Relaxed structures: P42/mnm ZnF2(110) on F-43m ErNiSb(110)

4 cells of ZnF2(110) on 3 of ErNiSb(110), with [001] along [001]; the film is strained by +0.1% and −0.2% in the plane and +0.3% along its normal. The learned potential PET-MAD placed the film on the substrate, for up to three pairs of terminations. DFT then relaxed up to 6 Å on each side of the interface, with the rest of the substrate held and the rest of the film rigid, and the same atoms of each slab alone.

The interface (30 Er, 96 F, 30 Ni, 30 Sb and 48 Zn atoms), relaxed in r2SCAN+rVV10:
234
Lattice="0 6.2516 0 -13.2617 0 0 0 0 56" pbc="T T F"
Sb -11.052 0.061 7.393
Sb -6.631 0.061 7.393
Sb -2.211 0.061 7.393
Er -11.054 3.178 7.449
Er -6.634 3.178 7.449
Er -2.213 3.178 7.449
Ni -8.845 1.495 7.645
Ni -4.424 1.495 7.645
Ni -0.003 1.495 7.645
Er -8.841 0.001 9.719
Er -4.42 0.001 9.719
Er 0 0.001 9.719
Sb -8.843 3.139 9.695
Sb -4.423 3.139 9.695
Sb -0.002 3.139 9.695
Ni -11.052 4.662 9.714
Ni -6.631 4.662 9.714
Ni -2.211 4.662 9.714
Sb -11.051 0 11.959
Sb -6.631 0 11.959
Sb -2.21 0 11.959
Ni -8.841 1.563 11.959
Ni -4.421 1.563 11.959
Ni 0 1.563 11.959
Er -11.051 3.126 11.959
Er -6.631 3.126 11.959
Er -2.21 3.126 11.959
Er -8.841 0 14.169
Er -4.421 0 14.169
Er 0 0 14.169
Sb -8.841 3.126 14.169
Sb -4.421 3.126 14.169
Sb 0 3.126 14.169
Ni -11.051 4.689 14.169
Ni -6.631 4.689 14.169
Ni -2.21 4.689 14.169
Sb -11.051 0 16.379
Sb -6.631 0 16.379
Sb -2.21 0 16.379
Ni -8.841 1.563 16.379
Ni -4.421 1.563 16.379
Ni 0 1.563 16.379
Er -11.051 3.126 16.379
Er -6.631 3.126 16.379
Er -2.21 3.126 16.379
Er -8.841 0 18.59
Er -4.421 0 18.59
Er 0 0 18.59
Sb -8.841 3.126 18.59
Sb -4.421 3.126 18.59
Sb 0 3.126 18.59
Ni -11.051 4.689 18.59
Ni -6.631 4.689 18.59
Ni -2.21 4.689 18.59
Sb -11.051 0 20.8
Sb -6.631 0 20.8
Sb -2.21 0 20.8
Ni -8.841 1.563 20.8
Ni -4.421 1.563 20.8
Ni 0 1.563 20.8
Er -11.051 3.126 20.8
Er -6.631 3.126 20.8
Er -2.21 3.126 20.8
Sb -13.251 3.102 22.985
Sb -8.841 3.112 23.01
Sb -4.429 3.112 22.987
Ni -11.054 4.679 23.007
Ni -6.626 4.686 23.006
Ni -2.214 4.695 22.985
Er -4.417 6.241 23.044
Er -0.009 6.228 23.031
Er -8.836 6.237 23.062
Er -2.202 3.074 25.122
Ni 0.001 1.496 25.246
Er -11.042 3.067 25.201
Er -6.642 3.097 25.204
Sb -6.581 0 25.322
Sb -2.212 0.002 25.289
Ni -8.842 1.495 25.284
Ni -4.418 1.529 25.263
Sb -11.107 6.217 25.294
Sb -0.081 3.241 27.236
Sb -4.348 3.324 27.21
Ni -11.054 4.51 27.233
Ni -6.634 4.587 27.271
Ni -2.197 4.727 27.302
Sb -8.813 3.079 27.48
Er -8.902 6.152 27.464
Er -13.218 0.13 27.854
Er -4.405 0.198 27.913
F -11.831 1.407 29.336
F -5.78 1.552 29.311
F -12.135 5.136 29.407
F -5.622 5.236 29.373
F -9.659 6.09 29.529
Zn -2.107 4.764 29.576
Zn -8.571 1.965 29.918
F -3.579 0.598 30.087
F -0.815 0.51 30.171
Zn -12.052 3.259 30.258
Zn -5.372 3.366 30.297
F -0.778 3.341 30.57
F -10.052 3.356 30.561
F -3.412 3.423 30.56
F -7.363 3.466 30.643
Zn -2.163 1.884 30.689
Zn -8.726 4.885 30.747
F -7.615 0.363 30.786
Zn -12.204 0.228 30.933
Zn -5.599 0.319 30.946
F -12.042 1.886 31.893
F -5.351 1.978 31.908
F -11.948 4.881 31.923
F -5.387 4.908 31.904
F -2.146 1.812 32.621
F -8.835 1.853 32.616
F -2.117 5.006 32.621
F -8.866 4.977 32.653
F -6.737 0.28 33.814
F -0.089 0.282 33.824
Zn -2.131 0.247 33.928
F -10.787 0.273 33.911
Zn -8.762 0.322 33.911
F -4.164 0.298 33.898
Zn -12.06 1.852 33.938
Zn -5.448 1.869 33.938
Zn -8.772 3.369 33.91
F -6.756 3.419 33.927
Zn -2.125 3.45 33.862
F -0.119 3.387 33.926
Zn -12.078 4.943 33.94
Zn -5.42 4.954 33.927
F -10.777 3.399 33.999
F -4.128 3.401 33.979
F -8.754 1.841 35.23
F -2.123 1.841 35.23
F -8.754 4.966 35.23
F -2.123 4.966 35.23
F -12.069 1.841 35.932
F -5.438 1.841 35.932
F -12.069 4.967 35.932
F -5.438 4.967 35.932
Zn -12.071 0.279 37.241
F -10.061 0.27 37.24
F -7.449 0.283 37.242
Zn -5.44 0.279 37.241
F -3.43 0.27 37.24
F -0.819 0.283 37.242
Zn -8.756 1.84 37.242
Zn -2.126 1.84 37.242
Zn -12.071 3.405 37.241
F -10.061 3.396 37.24
F -7.449 3.409 37.242
Zn -5.44 3.405 37.241
F -3.43 3.396 37.24
F -0.819 3.409 37.242
Zn -8.756 4.966 37.242
Zn -2.126 4.966 37.242
F -12.069 1.841 38.55
F -5.438 1.841 38.55
F -12.069 4.966 38.55
F -5.438 4.966 38.55
F -8.753 1.841 39.252
F -2.122 1.841 39.252
F -8.753 4.967 39.252
F -2.122 4.967 39.252
F -10.765 0.283 40.563
Zn -8.755 0.279 40.562
F -6.746 0.27 40.56
F -4.134 0.283 40.563
Zn -2.124 0.279 40.562
F -0.115 0.27 40.56
Zn -12.072 1.84 40.562
Zn -5.441 1.84 40.562
F -10.765 3.409 40.563
Zn -8.755 3.405 40.562
F -6.746 3.396 40.56
F -4.134 3.409 40.563
Zn -2.124 3.405 40.562
F -0.115 3.396 40.56
Zn -12.072 4.966 40.562
Zn -5.441 4.966 40.562
F -8.754 1.841 41.871
F -2.123 1.841 41.871
F -8.754 4.966 41.871
F -2.123 4.966 41.871
F -12.069 1.841 42.572
F -5.438 1.841 42.572
F -12.069 4.967 42.572
F -5.438 4.967 42.572
Zn -12.068 0.278 43.838
Zn -5.438 0.278 43.838
Zn -12.068 3.404 43.838
Zn -5.438 3.404 43.838
F -10.064 0.277 43.871
F -7.441 0.276 43.876
F -3.433 0.277 43.871
F -0.811 0.276 43.876
Zn -8.753 1.84 43.919
Zn -2.122 1.84 43.919
F -10.064 3.403 43.871
F -7.441 3.402 43.876
F -3.433 3.403 43.871
F -0.811 3.402 43.876
Zn -8.753 4.966 43.919
Zn -2.122 4.966 43.919
F -12.064 1.839 45.154
F -5.433 1.839 45.154
F -12.064 4.965 45.154
F -5.433 4.965 45.154
F -8.755 1.84 45.917
F -2.124 1.84 45.917
F -8.755 4.966 45.917
F -2.124 4.966 45.917
Zn -12.066 1.842 47.118
Zn -5.436 1.842 47.118
Zn -12.066 4.968 47.118
Zn -5.436 4.968 47.118
F -10.839 0.278 47.333
F -6.664 0.279 47.321
F -4.208 0.278 47.333
F -0.033 0.279 47.321
F -10.839 3.404 47.333
F -6.664 3.405 47.321
F -4.208 3.404 47.333
F -0.033 3.405 47.321
Zn -8.751 0.276 47.353
Zn -2.12 0.276 47.353
Zn -8.751 3.402 47.353
Zn -2.12 3.402 47.353
F -8.746 1.838 48.493
F -2.115 1.838 48.493
F -8.746 4.963 48.493
F -2.115 4.963 48.493

The strained slab of P42/mnm ZnF2(110) alone (96 F and 48 Zn atoms), relaxed in r2SCAN+rVV10:
144
Lattice="0 6.2516 0 -13.2617 0 0 0 0 33.6" pbc="T T F"
F -12.077 1.778 7.208
F -5.446 1.778 7.208
F -12.077 4.904 7.208
F -5.446 4.903 7.208
Zn -12.082 0.216 8.348
Zn -5.451 0.216 8.348
Zn -12.081 3.342 8.348
Zn -5.451 3.341 8.348
F -9.994 0.218 8.381
F -7.538 0.217 8.369
F -3.364 0.218 8.38
F -0.907 0.217 8.368
F -9.994 3.344 8.38
F -7.539 3.343 8.369
F -3.364 3.344 8.381
F -0.907 3.343 8.368
Zn -8.766 1.781 8.583
Zn -2.135 1.782 8.583
Zn -8.766 4.907 8.583
Zn -2.135 4.907 8.583
F -12.086 1.78 9.785
F -5.455 1.78 9.785
F -12.086 4.906 9.785
F -5.455 4.906 9.785
F -8.761 1.779 10.547
F -2.131 1.779 10.546
F -8.761 4.905 10.547
F -2.131 4.905 10.546
F -10.77 0.217 11.826
F -6.761 0.217 11.831
F -4.139 0.217 11.826
F -0.13 0.217 11.831
Zn -12.081 1.78 11.783
Zn -5.451 1.78 11.783
F -10.77 3.342 11.826
F -6.761 3.343 11.831
F -4.139 3.342 11.826
F -0.13 3.343 11.831
Zn -12.081 4.906 11.783
Zn -5.451 4.906 11.783
Zn -8.766 0.218 11.863
Zn -2.135 0.218 11.863
Zn -8.766 3.343 11.863
Zn -2.135 3.343 11.863
F -8.768 1.781 13.129
F -2.137 1.781 13.129
F -8.768 4.906 13.129
F -2.137 4.906 13.129
F -12.083 1.781 13.83
F -5.452 1.781 13.83
F -12.083 4.907 13.83
F -5.452 4.907 13.83
Zn -12.085 0.219 15.14
F -10.075 0.21 15.138
F -7.464 0.223 15.141
Zn -5.454 0.219 15.14
F -3.445 0.21 15.138
F -0.833 0.223 15.141
Zn -8.771 1.78 15.14
Zn -2.14 1.78 15.14
Zn -12.085 3.345 15.14
F -10.075 3.336 15.138
F -7.464 3.349 15.141
Zn -5.454 3.345 15.14
F -3.445 3.336 15.138
F -0.833 3.349 15.141
Zn -8.771 4.906 15.14
Zn -2.14 4.906 15.14
F -12.083 1.781 16.449
F -5.452 1.781 16.449
F -12.083 4.906 16.449
F -5.452 4.906 16.449
F -8.767 1.781 17.151
F -2.136 1.781 17.151
F -8.767 4.907 17.151
F -2.136 4.907 17.151
F -10.779 0.223 18.462
Zn -8.77 0.219 18.46
F -6.76 0.21 18.459
F -4.148 0.223 18.462
Zn -2.139 0.219 18.46
F -0.129 0.21 18.459
Zn -12.086 1.78 18.46
Zn -5.455 1.78 18.46
F -10.779 3.349 18.462
Zn -8.77 3.345 18.46
F -6.76 3.336 18.459
F -4.148 3.349 18.462
Zn -2.139 3.345 18.46
F -0.129 3.336 18.459
Zn -12.086 4.906 18.46
Zn -5.455 4.906 18.46
F -8.768 1.781 19.77
F -2.137 1.781 19.77
F -8.768 4.906 19.77
F -2.137 4.906 19.77
F -12.083 1.781 20.471
F -5.452 1.781 20.471
F -12.083 4.907 20.471
F -5.452 4.907 20.471
Zn -12.082 0.218 21.737
Zn -5.452 0.218 21.737
Zn -12.082 3.344 21.737
Zn -5.452 3.344 21.737
F -10.078 0.217 21.769
F -7.456 0.216 21.775
F -3.447 0.217 21.769
F -0.825 0.216 21.775
Zn -8.767 1.78 21.818
Zn -2.136 1.78 21.818
F -10.078 3.343 21.769
F -7.456 3.342 21.775
F -3.447 3.343 21.769
F -0.825 3.342 21.775
Zn -8.767 4.906 21.818
Zn -2.136 4.906 21.818
F -12.078 1.779 23.053
F -5.447 1.779 23.053
F -12.078 4.905 23.053
F -5.447 4.905 23.053
F -8.769 1.78 23.815
F -2.138 1.78 23.815
F -8.769 4.906 23.815
F -2.138 4.906 23.815
Zn -12.08 1.782 25.017
Zn -5.45 1.782 25.017
Zn -12.08 4.908 25.017
Zn -5.45 4.908 25.017
F -10.853 0.218 25.232
F -6.678 0.219 25.219
F -4.222 0.218 25.232
F -0.047 0.219 25.219
F -10.853 3.344 25.232
F -6.678 3.345 25.219
F -4.222 3.344 25.232
F -0.047 3.345 25.219
Zn -8.765 0.216 25.252
Zn -2.134 0.216 25.252
Zn -8.765 3.342 25.252
Zn -2.134 3.342 25.252
F -8.76 1.778 26.392
F -2.129 1.778 26.392
F -8.76 4.904 26.392
F -2.129 4.904 26.392
